Relaxed point defects in Mg3ZnSe4 (P-43m)

Each is one defect in a periodic cell, named by the atoms that it adds and removes. Nearby atoms may have rearranged, and its site needn't be the most stable one. Unless it was free, the lattice is the bulk crystal's, which may come from another functional.

One interstitial Cd atom (CdMg18Se24Zn6, charge -2), relaxed in r2SCAN+rVV10:
49
Lattice="-5.8575 -5.8575 5.8575 -5.8575 5.8575 5.8575 -5.8575 0 -11.715" pbc="T T T"
Mg -8.797 -0.091 -8.688
Se -7.351 1.522 -7.321
Se -10.339 -1.43 -7.137
Zn -5.833 0.176 -5.918
Mg -8.921 2.864 -5.83
Mg -8.736 -2.947 -5.607
Se -10.536 -4.503 -4.59
Se -7.213 -1.166 -4.501
Se -10.469 1.383 -4.406
Se -7.8 3.862 -3.891
Mg -6.116 -3.029 -3.063
Mg -11.77 -2.98 -3.049
Mg -3.079 -0.065 -2.962
Mg -8.666 0.244 -3.012
Mg -11.639 3.186 -3.021
Mg -14.632 0.113 -2.853
Mg -5.869 2.857 -2.776
Se -9.695 -1.92 -2.004
Se -13.385 1.956 -1.769
Se -4.586 -1.475 -1.452
Se -10.276 4.686 -1.461
Se -7.263 1.383 -1.22
Zn -11.409 -0.843 -0.606
Zn -0.163 -0.02 -0.17
Mg -8.77 3.122 -0.087
Mg -8.634 -2.979 0.056
Zn -5.853 -0.082 0.105
Cd -12.682 0.797 0.801
Se -1.529 -1.367 1.315
Se -10.286 -4.309 1.44
Se -4.429 1.369 1.516
Se -7.263 4.45 1.497
Se -7.301 -1.428 1.559
Se -10.023 1.728 1.561
Mg -14.568 0.261 2.791
Mg -5.849 -2.924 3.03
Mg -8.823 0.073 2.966
Mg -5.889 2.888 2.956
Se -7.442 -4.424 4.338
Se -10.262 -1.436 4.479
Se -7.322 1.446 4.493
Se -13.042 1.328 4.605
Mg -8.899 2.94 5.835
Mg -8.829 -2.98 5.915
Zn -5.975 -0.04 5.895
Zn -11.647 -0.045 5.972
Se -7.404 -1.418 7.34
Se -10.316 1.455 7.34
Se -10.303 -1.421 10.255

One interstitial Cd atom (CdMg36Se48Zn12, charge +2), relaxed in r2SCAN+rVV10:
97
Lattice="5.8575 11.715 5.8575 5.8575 5.8575 -11.715 -5.8575 11.715 -5.8575" pbc="T T T"
Cd 2.934 20.489 -14.637
Se 4.422 13.147 -13.149
Se 1.4 16.121 -13.111
Se 4.45 18.98 -13.119
Se 4.46 24.896 -13.107
Zn 5.841 11.739 -11.725
Mg 2.919 14.616 -11.717
Zn -0.021 17.552 -11.689
Zn 5.868 23.445 -11.684
Zn 6.013 17.409 -11.551
Mg 2.932 20.494 -11.535
Se 4.407 10.313 -10.313
Se 1.425 13.139 -10.29
Se 7.263 13.174 -10.305
Se -1.439 16.136 -10.277
Se 4.408 16.126 -10.274
Se 7.294 19.016 -10.274
Se 7.292 24.866 -10.275
Se 1.401 18.966 -10.248
Se 4.453 22.023 -10.249
Mg 5.689 8.787 -8.786
Mg 2.907 11.712 -8.797
Mg 8.793 11.887 -8.776
Mg -0.004 14.632 -8.809
Mg 5.865 14.656 -8.767
Mg 2.934 17.565 -8.759
Mg 8.791 17.574 -8.777
Mg 0.002 20.494 -8.755
Mg 8.784 23.422 -8.785
Mg 5.852 26.33 -8.769
Mg 5.858 20.498 -8.749
Mg 2.931 23.417 -8.74
Se 4.408 7.26 -7.258
Se 1.435 10.279 -7.294
Se 7.276 10.305 -7.263
Se -1.403 13.117 -7.306
Se 4.432 13.132 -7.302
Se 1.432 16.11 -7.284
Se 7.289 16.151 -7.28
Se 4.427 18.989 -7.275
Se 10.284 19.02 -7.286
Se 1.421 21.989 -7.265
Se 7.285 22.009 -7.284
Se 4.422 24.858 -7.267
Mg -2.93 14.646 -6.024
Zn 11.562 17.407 -6.006
Zn 0.145 17.695 -5.978
Mg 2.904 8.774 -5.859
Zn 0.024 11.698 -5.878
Mg 2.957 14.637 -5.852
Mg 8.759 20.506 -5.857
Zn 5.852 23.426 -5.857
Mg 8.774 14.658 -5.845
Zn 5.859 17.573 -5.847
Mg 2.945 20.503 -5.849
Zn 5.731 11.837 -5.708
Se -1.397 10.264 -4.456
Se 1.464 13.111 -4.452
Se 1.424 7.281 -4.43
Se 4.426 10.253 -4.42
Se -4.442 13.131 -4.441
Se 7.305 13.138 -4.405
Se 4.444 16.131 -4.431
Se 10.278 16.139 -4.397
Se -1.408 16.162 -4.434
Se 1.449 18.995 -4.405
Se 7.287 18.997 -4.431
Se 4.44 21.996 -4.431
Mg 2.939 23.429 -2.959
Mg 2.916 5.855 -2.947
Mg -0.003 8.759 -2.936
Mg -2.928 11.538 -2.927
Mg 2.951 11.708 -2.918
Mg 0.179 14.638 -2.918
Mg 5.862 14.645 -2.909
Mg 2.969 17.558 -2.918
Mg 8.754 17.572 -2.915
Mg 0.01 20.514 -2.935
Mg 5.861 20.496 -2.937
Se 1.398 4.458 -1.446
Se 4.41 7.275 -1.421
Se 1.435 10.27 -1.443
Se 4.436 13.132 -1.426
Se 7.281 16.139 -1.416
Se 1.455 16.171 -1.391
Se 4.446 19 -1.432
Se 1.457 21.996 -1.432
Mg 2.944 8.799 0.012
Zn 5.861 11.716 0.007
Mg 2.96 14.642 0.004
Mg 8.775 14.639 0.006
Zn 5.856 17.568 -0.001
Mg 2.943 20.471 -0.002
Se 4.431 10.292 1.437
Se 7.282 13.139 1.433
Se 4.429 16.151 1.431
Mg 5.857 14.649 2.905

One interstitial Cd atom (CdMg36Se48Zn12), relaxed in r2SCAN+rVV10:
97
Lattice="5.8575 11.715 5.8575 5.8575 5.8575 -11.715 -5.8575 11.715 -5.8575" pbc="T T T"
Mg -0.005 14.675 -14.647
Se 1.421 16.17 -13.136
Se 4.567 18.885 -13.004
Mg 2.931 8.815 -11.718
Zn 0.023 11.761 -11.716
Mg 2.934 14.674 -11.713
Zn 0.007 17.612 -11.715
Mg 2.938 20.554 -11.693
Zn 5.972 17.468 -11.594
Se 4.427 10.331 -10.291
Se 1.438 13.182 -10.287
Se -1.419 16.181 -10.29
Se 1.441 19.04 -10.294
Se 4.446 22.048 -10.279
Se 4.447 16.11 -10.246
Mg 2.926 5.884 -8.788
Mg 0.01 8.819 -8.782
Mg 5.828 8.831 -8.777
Mg -2.929 11.744 -8.788
Mg 2.922 11.75 -8.778
Mg 0.007 14.68 -8.792
Mg 2.986 17.625 -8.823
Mg 5.88 20.538 -8.785
Mg 2.939 23.479 -8.781
Mg 5.861 14.627 -8.742
Se 1.489 16.189 -7.364
Se 4.424 7.313 -7.278
Se 1.426 10.324 -7.276
Se -1.419 13.171 -7.288
Se 4.356 13.213 -7.254
Se 7.279 16.158 -7.276
Se 4.456 19.043 -7.291
Se 7.297 22.043 -7.284
Se 1.447 22.052 -7.287
Se 4.44 24.897 -7.276
Se 7.119 10.472 -7.116
Zn 0.149 17.728 -6.011
Mg -2.929 8.818 -5.863
Mg 2.921 8.82 -5.852
Mg 8.747 14.628 -5.857
Mg -2.919 14.69 -5.887
Zn 5.86 17.603 -5.853
Mg 2.984 20.578 -5.872
Mg 2.934 2.962 -5.849
Zn -0.005 5.903 -5.834
Zn 0.004 11.756 -5.847
Mg 2.897 14.726 -5.833
Zn 5.703 11.867 -5.708
Se -4.56 13.029 -4.56
Se -1.257 16.332 -4.599
Se 1.507 19.075 -4.459
Se 1.425 7.323 -4.42
Se -1.419 10.313 -4.436
Se 4.351 10.328 -4.369
Se 1.424 13.184 -4.416
Se 7.257 13.214 -4.354
Se 10.233 16.121 -4.431
Se 4.431 16.192 -4.413
Se 7.29 19.032 -4.43
Se 4.464 22.058 -4.422
Mg 5.884 8.869 -2.962
Mg 0.005 20.489 -2.969
Mg -0.001 2.957 -2.928
Mg -2.924 5.894 -2.925
Mg 2.937 5.894 -2.936
Mg 0.004 8.818 -2.922
Mg -2.924 11.703 -2.925
Mg 2.892 11.764 -2.871
Cd -2.928 14.69 -2.931
Mg 0.021 14.696 -2.922
Mg 5.845 14.719 -2.875
Mg 2.938 17.622 -2.923
Se 4.461 7.357 -1.503
Se 1.429 21.981 -1.48
Se 1.425 4.475 -1.432
Se -1.426 7.324 -1.428
Se 1.468 10.254 -1.406
Se 4.425 13.185 -1.404
Se 1.441 16.187 -1.418
Se 7.292 16.2 -1.394
Se -1.426 19.02 -1.43
Se 4.44 19.04 -1.419
Zn 0.001 5.901 0
Mg 2.976 8.771 0.003
Zn 5.864 11.747 0.001
Mg 2.93 14.677 0.021
Zn 0.015 17.617 0.005
Se 1.437 7.305 1.435
Se 4.442 10.302 1.42
Se 7.286 13.175 1.431
Se 4.43 16.183 1.439
Se 1.436 19.042 1.434
Se 1.467 13.168 1.466
Mg 2.934 5.88 2.93
Mg 2.934 11.705 2.932
Se 4.398 13.17 4.397
Zn 5.747 11.611 5.749

One interstitial Cd atom (CdMg36Se48Zn12, charge -1, atomic moments summing to 0.5 μB), relaxed in r2SCAN+rVV10:
97
Lattice="5.8575 11.715 5.8575 5.8575 5.8575 -11.715 -5.8575 11.715 -5.8575" pbc="T T T"
Se 1.345 19.002 -16.16
Mg 0.038 14.675 -14.68
Mg 2.912 17.656 -14.626
Se 4.429 13.121 -13.124
Se 1.421 16.185 -13.143
Se 4.434 19.036 -13.075
Se 4.395 24.839 -13.124
Mg 2.935 14.666 -11.752
Mg 2.917 8.826 -11.738
Zn 5.848 11.708 -11.718
Mg -2.909 14.587 -11.678
Zn -0.007 17.595 -11.742
Zn 5.859 17.581 -11.704
Mg 2.925 20.539 -11.684
Zn 5.874 23.477 -11.675
Se 4.425 10.303 -10.302
Se 1.434 13.16 -10.333
Se 4.438 16.136 -10.298
Se -1.43 16.181 -10.327
Se 1.43 19.012 -10.291
Se 4.429 22.037 -10.267
Mg 0.059 14.735 -8.866
Mg 5.822 8.8 -8.787
Mg 2.919 11.731 -8.815
Mg 8.769 11.719 -8.779
Mg 5.872 14.641 -8.806
Mg 2.946 17.581 -8.817
Mg 5.87 20.517 -8.805
Mg 2.916 23.448 -8.775
Se -1.574 13.4 -7.504
Se 1.524 10.219 -7.365
Se 7.321 22.031 -7.355
Se 4.42 7.291 -7.289
Se 7.272 10.286 -7.285
Se 4.443 13.149 -7.312
Se 7.298 16.143 -7.317
Se 1.456 16.183 -7.287
Se 4.452 18.991 -7.327
Se 10.245 19.032 -7.313
Se 1.416 22.003 -7.297
Se 4.447 24.89 -7.332
Zn -0.987 10.525 -6.993
Mg 2.92 8.773 -5.851
Zn 5.84 11.717 -5.859
Mg 8.765 14.643 -5.86
Mg 3.002 14.7 -5.897
Zn 0.022 17.616 -5.861
Zn 5.888 17.585 -5.886
Mg 2.936 20.489 -5.917
Zn 5.877 23.447 -5.94
Mg -2.958 14.69 -5.797
Zn 11.593 17.59 -5.847
Cd -0.747 12.601 -5.009
Se 4.469 21.988 -4.584
Se 7.307 18.992 -4.47
Se 1.438 7.245 -4.432
Se 4.431 10.283 -4.429
Se 7.266 13.14 -4.434
Se 10.23 16.136 -4.406
Se -1.402 16.219 -4.422
Se 4.483 16.174 -4.45
Se 1.455 19.024 -4.424
Se -1.568 10.086 -4.207
Se 1.692 13.348 -4.233
Mg -2.895 5.889 -2.994
Mg -0.075 20.463 -2.95
Mg 5.825 20.463 -2.987
Mg 0.055 2.883 -2.925
Mg 2.942 5.834 -2.92
Mg 0.061 8.715 -2.869
Mg 5.858 8.787 -2.94
Mg 3.009 11.703 -2.862
Mg 5.856 14.646 -2.928
Mg -0.007 14.703 -2.874
Mg 2.922 17.527 -2.947
Mg 8.758 17.575 -2.905
Mg 2.992 23.211 -2.83
Se 4.466 18.866 -1.454
Se 1.415 4.443 -1.421
Se 4.435 7.295 -1.442
Se 1.441 10.3 -1.418
Se 4.482 13.152 -1.377
Se 7.32 16.09 -1.413
Se 1.425 16.183 -1.379
Se 1.211 21.996 -1.424
Mg 2.95 20.563 -0.193
Mg 2.93 8.779 -0.01
Zn 5.908 11.731 0.049
Mg 2.939 14.654 -0.006
Zn 5.874 17.498 -0.001
Se 1.434 7.287 1.416
Se 4.418 10.285 1.399
Se 1.439 13.153 1.415
Se 4.46 16.099 1.448
Se 1.471 19.054 1.37
Se 7.361 13.053 1.493
Mg 2.936 11.717 2.903

One interstitial Cd atom (CdMg36Se48Zn12, charge +1, atomic moments summing to 0.6 μB), relaxed in r2SCAN+rVV10:
97
Lattice="5.8575 11.715 5.8575 5.8575 5.8575 -11.715 -5.8575 11.715 -5.8575" pbc="T T T"
Se 1.406 16.14 -13.12
Zn 0.003 11.722 -11.717
Zn 5.85 11.748 -11.721
Mg 2.927 14.641 -11.71
Zn -0.007 17.586 -11.701
Mg 2.936 20.518 -11.6
Se 4.411 10.322 -10.306
Se 1.426 13.152 -10.292
Se 4.427 16.123 -10.265
Se -1.43 16.155 -10.287
Se 1.42 19 -10.265
Se 4.453 22.035 -10.267
Mg 0.005 8.794 -8.789
Mg 5.741 8.802 -8.787
Mg 2.912 11.733 -8.784
Mg 5.859 14.645 -8.76
Mg 0.006 14.657 -8.805
Mg 2.955 17.584 -8.787
Mg 5.868 20.51 -8.771
Mg 2.931 23.444 -8.764
Mg 5.848 26.355 -8.781
Se 4.41 7.282 -7.267
Se 1.428 10.298 -7.287
Se -1.409 13.14 -7.305
Se 4.404 13.167 -7.28
Se 1.456 16.148 -7.315
Se 7.285 16.15 -7.282
Se 4.44 19.008 -7.285
Se 1.436 22.009 -7.28
Se 7.288 22.018 -7.288
Se 4.429 24.867 -7.275
Se 7.204 10.373 -7.199
Mg -2.928 14.661 -5.974
Zn 0.125 17.688 -5.965
Mg 2.928 2.937 -5.855
Zn 0.001 5.865 -5.857
Mg 2.911 8.8 -5.852
Zn 0.013 11.728 -5.863
Mg 8.765 14.647 -5.85
Mg 2.931 14.673 -5.851
Zn 5.855 17.574 -5.855
Mg 2.959 20.527 -5.863
Mg 8.77 20.511 -5.862
Zn 5.751 11.831 -5.734
Se -1.405 10.282 -4.45
Se -4.501 13.076 -4.502
Se -1.34 16.232 -4.51
Se 1.423 7.295 -4.431
Se 4.401 10.29 -4.402
Se 1.45 13.141 -4.437
Se 7.286 13.172 -4.388
Se 10.261 16.133 -4.418
Se 4.436 16.152 -4.424
Se 1.472 19.03 -4.43
Se 7.282 19.007 -4.436
Se 4.445 22.015 -4.43
Mg 0.009 20.505 -2.951
Mg -2.927 5.867 -2.929
Mg 2.931 5.876 -2.945
Mg 0.005 8.783 -2.928
Mg 5.864 8.816 -2.926
Mg -2.928 11.598 -2.927
Mg 2.929 11.725 -2.901
Cd -2.926 14.653 -2.928
Mg 0.115 14.659 -2.92
Mg 5.853 14.669 -2.9
Mg 2.953 17.586 -2.928
Mg 8.766 17.58 -2.928
Mg 2.933 23.438 -2.95
Se 4.435 7.309 -1.452
Se 1.443 21.99 -1.455
Se 1.408 4.466 -1.445
Se -1.433 7.303 -1.433
Se 1.451 10.265 -1.428
Se -1.352 13.072 -1.35
Se 4.432 13.151 -1.418
Se 1.451 16.177 -1.405
Se 7.287 16.157 -1.415
Se -1.411 19.031 -1.413
Se 4.443 19.01 -1.429
Mg 2.956 8.787 0.004
Zn 5.863 11.717 -0.003
Mg 2.947 14.652 0.011
Zn 0.014 17.605 0.012
Mg 2.937 20.497 -0.01
Zn 0.116 11.602 0.118
Se 1.421 7.312 1.421
Se 4.436 10.293 1.427
Se 7.282 13.149 1.424
Se 1.45 13.158 1.449
Se 4.43 16.162 1.429
Se 1.436 19.023 1.435
Mg 2.934 5.965 2.934
Mg 2.933 11.706 2.931
Mg 5.856 14.654 2.912
Se 4.413 13.162 4.411
Zn 5.747 11.603 5.743
